Relaxed surfaces of RhPt7Zr2 (Cmmm)

Miller indices refer to the conventional cell with roughly a = 4.0 Å, b = 19.9 Å, c = 4.0 Å. A slab's termination, or an adsorbate's site, needn't be the most stable one. Unless it was free, the lattice is the bulk crystal's, which may come from another functional.

A (010) slab (14 Pt, 2 Rh and 4 Zr atoms), relaxed in r2SCAN:
20
Lattice="3.9694 0 0 0 4.0293 0 0 0 32.9584" pbc="T T F"
Pt 1.985 0 7.601
Pt 0 2.015 7.599
Zr 0 0 9.468
Pt 1.985 2.015 9.526
Rh 1.985 0 11.505
Pt 0 2.015 11.504
Zr 0 0 13.472
Pt 1.985 2.015 13.479
Pt 1.985 0 15.414
Pt 0 2.015 15.495
Pt 0 0 17.545
Pt 1.985 2.015 17.464
Zr 1.985 0 19.486
Pt 0 2.015 19.48
Rh 0 0 21.454
Pt 1.985 2.015 21.455
Pt 0 2.015 23.433
Zr 1.985 0 23.49
Pt 0 0 25.357
Pt 1.985 2.015 25.359

A (151) slab (35 Pt, 5 Rh and 10 Zr atoms), relaxed in r2SCAN:
50
Lattice="5.6561 0 0 1.3082 12.2177 0 0 0 24.3058" pbc="T T F"
Pt 1.409 2.429 7.509
Rh 4.184 2.443 7.547
Pt 2.758 4.87 7.503
Pt 2.7 9.806 7.545
Pt 6.934 12.176 7.54
Zr 2.793 -0.001 7.588
Zr 5.575 4.934 7.583
Pt 1.311 7.299 7.608
Pt 5.582 9.738 7.559
Pt 4.136 7.364 7.686
Zr 2.794 3.238 9.707
Rh 1.408 0.798 9.816
Pt 4.227 0.806 9.826
Pt 5.624 3.24 9.807
Pt 4.181 5.632 9.838
Zr 1.313 10.586 9.785
Pt 4.13 10.576 9.848
Pt 1.347 5.706 9.885
Pt 5.579 8.166 9.947
Pt 2.744 8.117 9.966
Pt 2.841 1.596 12.118
Zr 5.661 1.612 12.12
Pt 1.405 4.019 12.053
Pt 4.223 4.071 12.111
Pt 5.612 6.511 12.194
Pt 1.338 8.985 12.188
Zr 4.174 8.969 12.186
Pt 2.743 11.4 12.153
Rh 5.571 11.4 12.153
Pt 2.773 6.562 12.252
Pt 1.435 2.464 14.34
Pt 4.255 2.415 14.358
Pt 2.832 4.876 14.421
Pt 0.049 0.005 14.457
Pt 5.653 4.95 14.467
Pt 4.211 7.341 14.499
Rh 2.77 9.784 14.489
Pt 5.607 9.776 14.48
Zr 4.174 12.213 14.521
Zr 1.385 7.344 14.599
Pt 5.699 3.218 16.62
Pt 4.253 0.843 16.747
Pt 2.867 3.282 16.697
Zr 4.26 5.648 16.722
Zr 1.386 10.582 16.717
Pt 1.479 0.776 16.761
Pt 1.421 5.712 16.803
Rh 5.651 8.138 16.759
Pt 2.769 8.153 16.797
Pt 4.209 10.623 16.766

A (131) slab (56 Pt, 8 Rh and 16 Zr atoms), relaxed in r2SCAN:
80
Lattice="5.6561 0 0 2.701 21.6599 0 0 0 25.4073" pbc="T T F"
Rh 1.414 0.351 7.614
Pt 4.275 0.356 7.605
Pt 1.345 8.822 8.124
Zr 4.149 8.838 8.132
Pt 5.533 19.671 8.094
Zr 2.722 19.788 8.129
Pt 5.635 6.513 8.584
Pt 2.777 6.57 8.559
Pt 4.174 17.361 8.619
Pt 6.954 17.418 8.601
Pt 1.384 4.188 9.111
Pt 5.567 15.035 9.129
Pt 4.225 4.265 9.17
Pt 2.729 15.123 9.19
Zr 5.681 1.831 9.426
Pt 2.842 1.847 9.517
Zr 4.182 12.729 9.535
Pt 7.031 12.671 9.511
Rh 2.818 10.319 9.905
Pt 5.612 10.34 9.892
Pt 4.139 21.094 10.126
Rh 6.98 21.093 10.118
Zr 1.396 7.878 10.599
Pt 4.218 7.909 10.613
Zr 5.567 18.692 10.621
Pt 2.729 18.695 10.692
Pt 5.66 5.547 11.238
Pt 2.829 5.498 11.253
Pt 7.005 16.341 11.299
Pt 4.177 16.387 11.283
Pt 4.277 3.028 11.594
Pt 2.797 13.866 11.601
Pt 5.61 13.946 11.644
Pt 1.438 3.116 11.655
Zr 7.057 11.525 12.041
Zr 2.876 0.739 12.127
Pt 4.248 11.514 12.06
Pt 5.712 0.706 12.151
Pt 2.846 9.164 12.689
Rh 5.648 9.16 12.681
Rh 4.187 20.007 12.726
Pt 6.988 20.004 12.719
Pt 1.421 6.801 13.256
Zr 4.258 6.769 13.281
Pt 5.587 17.653 13.348
Zr 2.777 17.642 13.366
Pt 5.695 4.391 13.752
Pt 2.856 4.48 13.814
Pt 4.225 15.221 13.764
Pt 7.038 15.301 13.806
Pt 2.83 12.826 14.108
Pt 5.657 12.78 14.124
Pt 1.473 1.961 14.17
Pt 4.305 2.01 14.154
Pt 1.449 10.473 14.715
Zr 4.268 10.475 14.786
Zr 2.783 21.289 14.809
Pt 5.616 21.259 14.794
Rh 2.855 8.074 15.289
Pt 5.695 8.073 15.281
Pt 4.223 18.827 15.516
Rh 7.017 18.849 15.503
Pt 4.291 5.66 15.89
Zr 5.653 16.438 15.872
Pt 2.804 16.497 15.897
Zr 1.453 5.676 15.982
Pt 2.908 3.242 16.238
Pt 7.105 14.044 16.218
Pt 5.749 3.319 16.296
Pt 4.268 14.133 16.279
Pt 4.357 0.937 16.849
Pt 1.499 0.994 16.823
Pt 2.88 11.749 16.806
Pt 5.661 11.806 16.788
Zr 1.457 9.38 17.278
Pt 4.301 9.496 17.313
Pt 2.834 20.346 17.283
Zr 5.686 20.329 17.276
Pt 2.858 7.151 17.803
Rh 5.72 7.157 17.793
